Relaxed point defects in LiSiAsSe (Pca21)

Each is one defect in a periodic cell, named by the atoms that it adds and removes. Nearby atoms may have rearranged, and its site needn't be the most stable one. Unless it was free, the lattice is the bulk crystal's, which may come from another functional.

Li in place of one As atom (As15Li17Se16Si16, charge +2), loosely relaxed in r2SCAN+rVV10:
64
Lattice="-6.6914 -8.325 6.3097 6.6914 -8.325 6.3097 -6.6914 8.325 6.3097" pbc="T T T"
As -2.343 -0.725 2.372
Se 0.401 -2.86 2.549
Si -0.023 -0.746 3.228
Se -3.438 -2.985 5.407
As -3.79 0.986 5.5
As -0.399 -0.971 5.6
Se -0.365 -5.538 5.685
Li 0.718 -3.273 6.2
Si -2.718 -1.013 6.184
Si -6.066 0.952 6.218
Si 0.613 -7.46 6.264
Li -5.801 -3.159 6.251
Li 3.92 -5.192 6.355
Li -2.515 3.084 6.39
Li -5.955 5.094 6.425
Li -2.745 -5.174 6.497
As -2.825 -9.475 8.643
As 0.632 -7.37 8.647
Se -0.006 -3.213 8.623
As -2.936 -1.15 8.598
As -6.162 1.109 8.628
Se -3.994 -5.739 8.693
Se 3.766 -5.28 8.833
Se -6.348 -2.889 8.775
Se -2.835 2.764 8.798
Se 0.304 -11.315 8.857
Li -6.777 -5.603 8.874
Li 2.856 -11.296 9.163
Si -0.693 -1.219 9.317
Li -3.903 -11.695 9.417
Si -0.538 -9.308 9.412
Si 2.924 -7.292 9.419
Li -1.134 -5.453 9.397
Li 2.328 -3.26 9.445
Si -7.213 -0.898 9.375
Si -3.899 0.881 9.364
Si -4.384 -7.832 9.512
Li -7.536 3.272 9.571
Li -4.097 -3.307 9.829
Li -8.309 -3.678 10.353
Se -6.803 -5.406 11.743
As -0.471 -1.08 11.688
As -10.444 1.001 11.681
As -0.456 -9.354 11.798
As -3.826 -7.408 11.819
Se -0.169 -5.413 11.776
As -7.201 -1.071 11.787
As -3.86 0.993 11.758
Se -3.558 -11.314 11.872
Se -10.279 -2.984 11.876
Se -3.502 -2.886 12.262
Se -0.277 -13.837 12.366
Si -2.709 -9.371 12.553
Li -2.505 -5.227 12.56
Si -9.462 -0.991 12.566
Si -2.639 -0.84 12.617
Si -6.064 -7.317 12.654
Li -5.949 -3.2 12.75
As -2.752 -9.495 14.93
Se -3.185 -5.505 14.921
As -6.121 -7.549 15.118
Si -3.774 -7.524 15.631
Li -7.351 -5.066 16.183
Si -6.104 -7.328 17.822

Li in place of one As atom (As15Li17Se16Si16, charge -2), relaxed in r2SCAN+rVV10:
64
Lattice="-6.6914 -8.325 6.3097 6.6914 -8.325 6.3097 -6.6914 8.325 6.3097" pbc="T T T"
Se 0.415 -2.619 2.417
Si -0.351 -0.422 2.734
As -0.533 -0.952 5.322
As -3.842 0.96 5.47
Se -0.268 -5.455 5.571
Se -3.542 -2.981 5.589
Li 0.692 -3.102 6.131
Si 0.625 -7.399 6.224
Si -2.706 -0.988 6.205
Si -6.096 0.945 6.207
Li -5.914 -3.237 6.324
Li -5.904 5.151 6.328
Li -2.693 -5.3 6.362
Li 4.135 -5.271 6.414
Li -2.439 3.012 6.454
Si -5.959 -7.814 6.783
As 3.969 -9.368 8.607
As -2.841 -9.329 8.586
As 0.536 -7.355 8.623
Se 0.174 -2.983 8.597
As -2.876 -1.047 8.591
As -6.149 1.072 8.617
Se -3.172 -5.454 8.785
Se 3.718 -5.45 8.845
Se -6.511 -2.911 8.762
Se 0.21 -11.359 8.889
Se -2.898 2.875 8.899
Li -6.927 -6.03 8.972
Si -4.312 -7.453 9.124
Si -0.611 -1.001 9.34
Li 2.68 -11.47 9.444
Si -0.607 -9.307 9.378
Si 2.804 -7.462 9.373
Li 2.483 -3.199 9.408
Si -7.266 -0.885 9.389
Si -3.894 0.924 9.399
Li -7.372 3.379 9.392
Li -3.953 -11.483 9.479
Li -0.796 -5.192 9.475
Li -4.098 -3.239 9.476
Li -8.271 -3.907 10.331
As -3.865 -7.442 11.662
Se -6.773 -5.441 11.696
As -0.494 -1.095 11.703
As -0.493 -9.357 11.782
As -7.13 -1.059 11.783
As -10.597 0.849 11.755
As -3.815 0.94 11.793
Se -0.252 -5.39 11.93
Se -10.139 -3.071 11.862
Se -3.651 -2.989 11.92
Se -3.513 -11.375 11.955
Si -2.761 -9.324 12.503
Si -6.065 -7.459 12.529
Si -9.387 -1.002 12.511
Si -2.714 -1.045 12.522
Se -0.086 -13.984 12.622
Li -2.707 -5.285 12.553
Li -5.958 -3.26 12.767
As -2.814 -9.347 14.907
As -6.182 -7.333 14.934
Se -3.099 -5.418 15.036
Si -3.92 -7.415 15.689
Li -7.281 -5.313 16.362

Li in place of one As atom (As15Li17Se16Si16, charge -4), relaxed in r2SCAN+rVV10:
64
Lattice="-6.6914 -8.325 6.3097 6.6914 -8.325 6.3097 -6.6914 8.325 6.3097" pbc="T T T"
Se 0.304 -2.979 2.502
Si 0.148 -0.573 2.472
As -0.513 -0.9 5.309
As -3.851 0.927 5.436
Se -0.253 -5.463 5.6
Se -3.561 -2.944 5.676
Li 0.603 -3.06 6.175
Si -2.643 -0.963 6.228
Si -6.108 0.904 6.175
Si 0.632 -7.415 6.251
Li -5.987 -3.195 6.336
Li -2.68 -5.276 6.407
Li -2.626 3.042 6.442
Li -5.941 5.159 6.38
Si -6.006 -7.487 6.925
As -2.838 -9.268 8.612
As 4.121 -9.348 8.612
As 0.564 -7.347 8.641
As -2.858 -1.006 8.62
As -6.147 1.024 8.595
Se 0.163 -2.991 8.676
Se 0.473 -11.31 8.836
Se -3.221 -5.496 8.798
Se 3.789 -5.485 8.808
Se -6.496 -2.952 8.803
Si -4.647 -7.46 8.925
Se -2.965 2.916 8.875
Si -0.568 -9.36 9.305
Si 2.851 -7.516 9.324
Li 2.534 -3.2 9.315
Li -4.036 -3.241 9.392
Si -0.618 -1.001 9.441
Si -7.254 -0.922 9.386
Si -3.899 0.946 9.416
Li -4.012 -11.446 9.487
Li 2.902 -11.44 9.515
Li -7.212 -6.416 9.489
Li -0.846 -5.233 9.453
Li -7.427 3.167 9.452
Li -8.24 -3.932 10.37
As -3.951 -7.411 11.605
As -0.553 -9.365 11.738
Se -10.176 -3.03 11.794
Se -3.558 -2.985 11.848
As -7.148 -1.06 11.786
As -0.441 -0.966 11.797
As -10.577 0.892 11.798
As -3.809 0.943 11.809
Se -6.909 -5.429 11.931
Se -0.248 -5.426 11.894
Se -3.605 -11.312 11.994
Se -0.102 -13.802 12.149
Si -2.823 -9.25 12.492
Li -2.713 -5.316 12.516
Li -2.489 -13.52 12.645
Si -6.07 -7.482 12.616
Si -9.405 -0.986 12.561
Si -2.674 -1.033 12.556
Li -5.868 -3.223 12.702
As -2.805 -9.333 14.91
As -6.186 -7.361 15.004
Se -3.103 -5.44 15.008
Si -3.925 -7.412 15.749
Li -7.239 -5.198 16.042

Li in place of one As atom (As15Li17Se16Si16, charge +1, atomic moments summing to 0.5 μB), loosely relaxed in r2SCAN+rVV10:
64
Lattice="-6.6914 -8.325 6.3097 6.6914 -8.325 6.3097 -6.6914 8.325 6.3097" pbc="T T T"
As -2.367 -0.745 2.352
Se 0.422 -2.849 2.469
Si -0.032 -0.743 3.162
Se -3.475 -2.988 5.418
As -0.402 -1.003 5.527
As -3.796 0.978 5.495
Se -0.339 -5.518 5.711
Li 0.74 -3.249 6.227
Si -2.711 -1.02 6.171
Si -6.075 0.947 6.212
Si 0.625 -7.461 6.26
Li -5.83 -3.179 6.265
Li 3.947 -5.223 6.38
Li -2.467 3.055 6.406
Li -5.921 5.075 6.354
Li -2.758 -5.203 6.457
As -2.832 -9.472 8.625
As 0.624 -7.4 8.645
Se 0.043 -3.095 8.632
As -2.904 -1.126 8.585
As -6.168 1.113 8.623
Se -3.891 -5.695 8.718
Se 3.691 -5.281 8.837
Se -6.394 -2.864 8.768
Se -2.861 2.789 8.818
Se 0.253 -11.364 8.87
Li -6.725 -5.638 8.888
Li 2.822 -11.355 9.165
Li -1.079 -5.385 9.349
Si -0.658 -1.084 9.325
Si -3.905 0.883 9.349
Li -3.915 -11.671 9.44
Si -0.551 -9.335 9.41
Si 2.907 -7.308 9.416
Si -7.253 -0.875 9.373
Si -4.359 -7.806 9.465
Li 2.356 -3.202 9.45
Li -7.455 3.294 9.584
Li -4.12 -3.266 9.791
Li -8.298 -3.731 10.329
Se -6.8 -5.471 11.692
As -0.479 -1.122 11.713
As -10.46 0.968 11.718
As -0.46 -9.365 11.799
As -3.836 -7.445 11.782
Se -0.191 -5.424 11.765
As -7.178 -1.072 11.78
As -3.847 0.974 11.751
Se -3.537 -11.342 11.887
Se -10.223 -3.006 11.872
Se -3.564 -2.909 12.232
Li -2.549 -5.251 12.538
Se -0.262 -13.849 12.55
Si -2.717 -9.376 12.55
Si -6.051 -7.397 12.649
Si -9.433 -0.993 12.551
Si -2.652 -0.887 12.597
Li -5.998 -3.262 12.743
As -2.805 -9.424 14.934
Se -3.07 -5.479 14.947
As -6.182 -7.348 15.1
Si -3.851 -7.445 15.645
Li -7.379 -5.108 16.33
Si -6.111 -7.364 17.957

Li in place of one As atom (As15Li17Se16Si16, charge -1, atomic moments summing to 0.5 μB), relaxed in r2SCAN+rVV10:
64
Lattice="-6.6914 -8.325 6.3097 6.6914 -8.325 6.3097 -6.6914 8.325 6.3097" pbc="T T T"
Se 0.345 -2.713 2.414
Si -0.52 -0.594 2.784
As -0.53 -0.966 5.315
As -3.84 0.973 5.485
Se -0.218 -5.443 5.582
Se -3.571 -2.964 5.615
Li 0.723 -3.117 6.143
Si 0.642 -7.404 6.225
Si -2.715 -0.982 6.215
Si -6.097 0.939 6.208
Li -2.647 -5.275 6.296
Li -5.88 5.093 6.325
Li 4.133 -5.28 6.41
Li -5.932 -3.228 6.364
Li -2.442 3.039 6.47
Si -5.894 -7.766 6.905
As 3.86 -9.405 8.611
As -2.822 -9.333 8.564
As 0.523 -7.358 8.622
Se 0.167 -2.904 8.617
As -2.842 -1.017 8.621
As -6.153 1.069 8.613
Se -3.096 -5.391 8.732
Se 3.7 -5.465 8.832
Se -6.522 -2.925 8.776
Se 0.185 -11.375 8.863
Se -2.924 2.904 8.909
Si -4.171 -7.377 9.016
Li -7.008 -6.088 8.976
Si -0.595 -9.319 9.381
Si 2.773 -7.455 9.393
Li 2.494 -3.18 9.372
Si -7.263 -0.887 9.376
Si -0.592 -0.937 9.403
Si -3.9 0.942 9.396
Li -7.376 3.319 9.42
Li -4 -11.468 9.493
Li 2.633 -11.527 9.48
Li -0.729 -5.166 9.454
Li -4.09 -3.2 9.455
Li -8.289 -3.916 10.315
As -3.888 -7.426 11.589
Se -6.792 -5.45 11.668
As -0.494 -9.365 11.781
Se -10.137 -3.064 11.838
As -7.109 -1.057 11.767
As -0.449 -1.103 11.804
As -10.571 0.855 11.783
As -3.799 0.932 11.792
Se -0.254 -5.407 11.907
Se -3.625 -3.004 11.903
Se -3.501 -11.364 11.953
Si -2.767 -9.304 12.482
Si -6.07 -7.443 12.501
Li -2.689 -5.286 12.547
Si -2.713 -1.057 12.523
Si -9.36 -1.012 12.49
Se -0.07 -14.005 12.656
Li -5.942 -3.264 12.74
As -2.824 -9.329 14.903
As -6.184 -7.295 14.924
Se -3.09 -5.434 15.046
Si -3.939 -7.41 15.698
Li -7.303 -5.284 16.351

Li in place of one Si atom (As16Li17Se16Si15, charge -3), relaxed in r2SCAN+rVV10:
64
Lattice="-6.6914 -8.325 6.3097 6.6914 -8.325 6.3097 -6.6914 8.325 6.3097" pbc="T T T"
Se 0.256 -2.95 2.539
Si -0.536 -0.903 3.106
As -3.84 0.968 5.443
As -0.506 -1.016 5.508
Se -0.217 -5.414 5.576
Se -3.578 -2.959 5.651
Li -6.268 -7.224 6.123
Si 0.631 -7.389 6.199
Si -2.74 -0.978 6.242
Si -6.091 0.98 6.217
Li -2.637 -5.278 6.333
Li 0.693 -3.16 6.284
Li -5.99 -3.036 6.31
Li -2.663 3.138 6.326
Li -5.937 5.278 6.393
As 3.901 -9.377 8.609
As -2.842 -9.272 8.587
As -6.185 -7.36 8.598
As 0.533 -7.299 8.603
As -2.843 -1.023 8.625
As -6.169 0.989 8.623
Se 0.237 -11.201 8.721
Se 3.62 -5.419 8.747
Se 0.248 -2.997 8.695
Se -3.077 -5.418 8.809
Se -6.466 -2.944 8.754
Se -3.112 2.924 8.759
Si -0.61 -9.241 9.349
Si 2.792 -7.414 9.34
Si -4.033 -7.376 9.403
Si -7.271 -0.968 9.395
Si -3.916 0.938 9.402
Li 2.59 -11.506 9.533
Li -4.022 -11.439 9.466
Li -7.344 -5.27 9.485
Li -0.705 -5.17 9.519
Li -4.081 -3.191 9.476
Si -0.603 -1.046 9.453
Li -7.475 3.145 9.464
As -0.523 -9.269 11.756
As -3.86 -7.31 11.806
As -7.167 -1.027 11.784
As -0.524 -1.038 11.77
As -10.584 0.999 11.772
As -3.794 0.957 11.798
Se -0.191 -13.387 11.88
Se -3.632 -11.215 11.925
Se -3.748 -2.994 11.94
Se -10.224 -2.926 11.929
Se -6.983 -5.423 11.974
Se -0.175 -5.323 11.957
Si -2.709 -1.073 12.475
Si -9.446 -0.862 12.471
Li -2.464 -13.437 12.58
Si -2.765 -9.255 12.552
Si -6.102 -7.392 12.607
Li -2.617 -5.153 12.576
Li -6.077 -3.187 12.628
As -2.829 -9.315 14.941
As -6.182 -7.389 14.992
Se -3.145 -5.382 14.997
Li -4.076 -11.498 15.814
Si -3.905 -7.366 15.769
Li -7.407 -5.13 15.888

Li in place of one Si atom (As16Li17Se16Si15, charge -2, atomic moments summing to 0.6 μB), loosely relaxed in r2SCAN+rVV10:
64
Lattice="-6.6914 -8.325 6.3097 6.6914 -8.325 6.3097 -6.6914 8.325 6.3097" pbc="T T T"
Se 0.261 -2.964 2.533
Si -0.549 -0.94 3.097
As -3.836 0.985 5.443
As -0.494 -1.011 5.506
Se -0.19 -5.396 5.581
Se -3.551 -2.949 5.631
Li -6.279 -7.274 6.106
Si 0.634 -7.379 6.206
Si -2.734 -0.964 6.239
Si -6.088 0.984 6.218
Li 0.73 -3.157 6.278
Li -5.943 -3.018 6.296
Li -2.653 3.16 6.316
Li -2.575 -5.206 6.37
Li -5.936 5.249 6.394
As 3.887 -9.393 8.607
As -2.845 -9.297 8.609
As -6.152 -7.381 8.617
As 0.541 -7.306 8.611
As -2.854 -1.022 8.624
As -6.189 1.002 8.622
Se 0.23 -11.212 8.738
Se 3.632 -5.431 8.706
Se 0.237 -2.973 8.684
Se -6.475 -2.937 8.735
Se -3.077 -5.413 8.82
Se -3.118 2.917 8.753
Si 2.803 -7.416 9.341
Si -0.607 -9.243 9.359
Si -3.985 -7.381 9.424
Li -7.358 -5.236 9.431
Si -7.283 -0.96 9.39
Si -3.938 0.932 9.396
Li -4.024 -11.462 9.49
Li 2.586 -11.513 9.525
Li -0.694 -5.162 9.515
Li -4.092 -3.186 9.485
Si -0.623 -1.036 9.456
Li -7.484 3.143 9.475
As -0.513 -9.27 11.761
As -3.854 -7.307 11.829
As -0.555 -1.089 11.779
As -7.187 -1.005 11.785
As -3.8 0.942 11.789
As -10.527 1.069 11.803
Se -0.121 -13.426 11.896
Se -3.588 -11.229 11.938
Se -6.972 -5.427 11.909
Se -0.179 -5.327 11.949
Se -10.247 -2.901 11.916
Se -3.788 -3.002 11.954
Li -2.468 -13.484 12.528
Si -2.739 -1.088 12.479
Si -9.457 -0.863 12.501
Si -2.753 -9.254 12.565
Si -6.105 -7.381 12.6
Li -2.608 -5.138 12.574
Li -6.121 -3.185 12.634
As -2.848 -9.315 14.959
As -6.222 -7.363 14.997
Se -3.162 -5.401 15.013
Li -4.075 -11.516 15.789
Si -3.951 -7.37 15.771
Li -7.454 -5.095 15.899

Si in place of one Se atom (As16Li16Se15Si17, charge -2), loosely relaxed in r2SCAN+rVV10:
64
Lattice="-6.6914 -8.325 6.3097 6.6914 -8.325 6.3097 -6.6914 8.325 6.3097" pbc="T T T"
Se 0.269 -2.915 2.458
Si -0.601 -0.94 3.06
Se -3.202 -3.046 5.476
As -0.474 -0.927 5.457
As -3.918 0.904 5.492
Se -0.291 -5.43 5.597
Li -2.539 3.104 6.135
Si -6.105 -7.447 6.208
Si 0.618 -7.39 6.225
Li -5.495 -3.581 6.198
Si -2.72 -0.978 6.224
Li 0.641 -3.165 6.289
Li -6.023 4.994 6.303
Si -6.123 0.762 6.402
Li -2.58 -5.292 6.5
Si -6.684 -2.671 8.267
As -2.816 -9.276 8.549
As 3.842 -9.319 8.597
As -6.189 -7.323 8.606
As 0.521 -7.283 8.563
As -2.921 -1.021 8.614
Se -3.061 2.954 8.64
As -6.202 1.224 8.731
Se 0.236 -2.923 8.752
Se 0.201 -11.149 8.931
Se -3.185 -5.339 8.884
Se 3.691 -5.397 8.955
Li -7.231 -5.054 9.303
Si -0.64 -0.944 9.349
Si -3.937 -7.411 9.385
Si 2.715 -7.373 9.386
Li -0.729 -5.197 9.443
Li -4.344 -3.101 9.398
Si -7.255 -0.831 9.391
Si -3.935 1.021 9.373
Li -3.984 -11.432 9.466
Li 2.561 -11.397 9.489
Li -7.589 3.303 9.527
Si -0.662 -9.123 9.634
As -10.574 1.022 11.741
As -3.739 -7.431 11.796
Se -6.76 -5.315 11.81
As -0.518 -1.076 11.751
As -7.191 -1.031 11.789
As -3.821 1.081 11.773
Se -0.303 -13.816 11.897
Se -0.306 -5.637 11.879
Se -10.315 -2.947 11.937
Se -3.675 -2.855 11.858
Se -3.647 -11.307 11.964
As -0.357 -9.772 12.4
Si -6.021 -7.325 12.504
Li -2.693 -5.155 12.535
Si -9.471 -0.936 12.501
Si -2.767 -0.91 12.504
Si -2.695 -9.4 12.699
Li -2.589 -13.395 12.839
Li -5.982 -3.104 12.856
As -6.298 -7.274 14.895
Se -3.238 -5.276 14.988
As -2.875 -9.213 15.065
Si -4.04 -7.275 15.639
Li -4.023 -11.434 15.79
Li -7.431 -5.07 15.782

Si in place of one Se atom (As16Li16Se15Si17, charge -1, atomic moments summing to 0.4 μB), relaxed in r2SCAN+rVV10:
64
Lattice="-6.6914 -8.325 6.3097 6.6914 -8.325 6.3097 -6.6914 8.325 6.3097" pbc="T T T"
Se 0.25 -2.94 2.491
Si -0.59 -0.954 3.084
Se -3.209 -3.036 5.481
As -0.473 -0.924 5.48
As -3.895 0.919 5.503
Se -0.28 -5.468 5.686
Li -5.515 -3.562 6.121
Si -6.085 -7.462 6.227
Si 0.617 -7.449 6.24
Si -2.718 -0.974 6.242
Li -2.541 3.117 6.161
Li 0.652 -3.161 6.289
Li -6.026 5.035 6.338
Si -6.117 0.874 6.373
Li -2.599 -5.28 6.508
Li 4.077 -5.079 6.522
Si -6.708 -2.641 8.156
As -2.797 -9.307 8.613
As 3.863 -9.316 8.601
As -6.165 -7.352 8.619
As 0.516 -7.354 8.626
As -2.926 -1.015 8.628
Se 0.236 -2.903 8.743
As -6.214 1.254 8.718
Se -3.075 2.954 8.66
Se 0.252 -11.257 8.896
Se 3.642 -5.384 8.942
Se -3.178 -5.347 8.893
Li -7.257 -5.089 9.238
Si -7.267 -0.803 9.331
Si -3.923 -7.403 9.418
Si 2.742 -7.383 9.408
Li -0.719 -5.183 9.401
Li -4.346 -3.096 9.368
Si -0.644 -0.935 9.356
Si -3.949 1.021 9.383
Li -4.021 -11.463 9.477
Li 2.638 -11.41 9.467
Si -0.589 -9.272 9.546
Li -7.596 3.305 9.618
As -7.175 -1.071 11.742
As -3.78 -7.386 11.82
Se -0.285 -5.545 11.842
Se -6.798 -5.303 11.775
Se -3.649 -2.861 11.84
As -0.51 -1.072 11.757
As -10.554 1.018 11.769
As -3.826 1.072 11.792
Se -0.304 -13.832 11.944
Se -3.636 -11.293 11.951
Se -10.315 -2.938 11.984
As -0.429 -9.594 12.207
Si -6.059 -7.297 12.511
Si -9.433 -0.948 12.516
Si -2.755 -0.916 12.507
Li -2.667 -5.135 12.557
Si -2.755 -9.362 12.684
Li -5.946 -3.141 12.786
As -6.304 -7.258 14.91
As -2.89 -9.218 15.049
Se -3.207 -5.302 15.009
Si -4.044 -7.279 15.663
Li -4.05 -11.421 15.83
Li -7.472 -5.131 15.843

Si in place of one Li atom (As16Li15Se16Si17, charge +3), loosely relaxed in r2SCAN+rVV10:
64
Lattice="-6.6914 -8.325 6.3097 6.6914 -8.325 6.3097 -6.6914 8.325 6.3097" pbc="T T T"
Se 0.216 -2.916 2.595
Si -0.594 -0.902 3.094
Se -0.325 -5.524 5.547
As -0.512 -0.739 5.483
As -3.866 1.012 5.498
Se -3.396 -2.931 5.575
Si -6.11 -7.432 6.224
Li 0.582 -3.125 6.163
Si -6.118 0.922 6.213
Si 0.652 -7.369 6.267
Li -5.787 -3.217 6.292
Si -2.747 -0.908 6.263
Li -2.666 3.172 6.317
Li -2.641 -5.213 6.384
Li -5.941 5.094 6.482
As -2.881 -9.399 8.644
As 3.847 -9.319 8.65
As -6.182 -7.308 8.618
As 0.521 -7.271 8.637
Se 0.161 -2.936 8.64
As -2.869 -0.992 8.646
As -6.219 0.991 8.622
Se 0.321 -11.226 8.658
Se -6.406 -2.962 8.692
Se -3.126 2.949 8.731
Se -3.078 -5.423 8.796
Se 3.59 -5.398 8.804
Si -7.254 -1.017 9.308
Si -0.614 -0.973 9.345
Si -0.644 -9.172 9.365
Si -3.942 -7.392 9.383
Si 2.765 -7.369 9.423
Li -7.414 -5.125 9.395
Li -4.047 -3.197 9.401
Li 2.511 -3.193 9.411
Si -3.956 0.973 9.358
Li -7.457 3.138 9.429
Li 2.773 -11.52 9.506
Li -0.715 -5.13 9.5
Li -4.103 -11.543 9.571
As -0.491 -9.407 11.744
As -3.761 -7.312 11.772
As -0.529 -1.098 11.765
As -7.215 -1.032 11.783
As -10.532 0.952 11.789
As -3.84 1.082 11.761
Se -0.187 -13.744 11.915
Se -0.223 -5.403 11.918
Se -6.838 -5.081 11.933
Se -10.314 -2.982 11.859
Se -3.637 -11.303 11.976
Se -3.828 -2.875 11.986
Si -2.76 -9.342 12.534
Si -5.961 -7.258 12.63
Li -2.583 -5.2 12.639
Si -9.525 -1.046 12.567
Si -2.761 -0.827 12.584
Li -2.546 -13.45 12.702
Si -6.044 -2.994 12.672
As -2.839 -9.387 14.943
As -6.175 -7.304 14.994
Se -3.14 -5.424 15.038
Si -3.914 -7.41 15.7
Li -7.471 -5.232 15.83

Si in place of one Li atom (As16Li15Se16Si17, charge +2, atomic moments summing to 0.5 μB), relaxed in r2SCAN+rVV10:
64
Lattice="-6.6914 -8.325 6.3097 6.6914 -8.325 6.3097 -6.6914 8.325 6.3097" pbc="T T T"
Se 0.236 -2.922 2.42
Si -0.591 -0.959 3.071
Li 2.578 -3.209 3.226
As -0.525 -1.027 5.469
As -3.831 0.999 5.496
Se -0.275 -5.31 5.576
Se -3.617 -2.952 5.607
Si -6.133 -7.416 6.231
Si 0.643 -7.211 6.248
Si -2.776 -0.983 6.24
Si -6.093 0.939 6.214
Li -2.549 3.137 6.28
Li -5.877 5.119 6.326
Li -2.644 -5.168 6.369
Li -5.956 -3.228 6.39
Li 0.77 -3.136 6.356
Se 0.286 -11.192 8.592
As -2.873 -9.366 8.635
As 3.834 -9.328 8.648
As -6.21 -7.311 8.632
As 0.528 -7.234 8.634
As -2.858 -1.012 8.638
As -6.19 0.999 8.618
Se -3.123 2.947 8.693
Se -3.093 -5.419 8.803
Se 3.623 -5.397 8.823
Se -6.449 -2.963 8.819
Se 0.204 -2.961 8.771
Si -0.623 -9.165 9.335
Si -7.264 -0.966 9.347
Si -3.96 -7.392 9.39
Si 2.769 -7.366 9.421
Li -4.062 -3.19 9.435
Si -0.614 -0.982 9.387
Si -3.929 0.972 9.353
Li -7.431 3.172 9.429
Li 2.695 -11.522 9.489
Li -0.739 -5.153 9.543
Li -7.41 -5.156 9.57
As -0.452 -9.383 11.729
As -3.82 -7.385 11.778
As -0.566 -1.078 11.792
As -7.208 -0.825 11.784
As -10.565 0.979 11.783
As -3.828 1.118 11.758
Se -0.213 -13.753 11.855
Se -3.541 -11.323 11.936
Se -10.181 -2.963 11.868
Se -0.26 -5.404 11.953
Se -6.758 -5.285 11.999
Se -3.858 -2.85 11.982
Si -2.711 -9.34 12.513
Si -6.158 -2.94 12.545
Si -6.042 -7.458 12.579
Li -2.683 -5.222 12.612
Si -9.489 -0.975 12.56
Si -2.809 -0.834 12.584
Li -2.516 -13.466 12.731
As -2.825 -9.362 14.925
As -6.184 -7.364 14.953
Se -3.123 -5.419 15.053
Si -3.93 -7.402 15.685
Li -7.434 -5.226 15.727
Li -4.102 -11.496 15.757
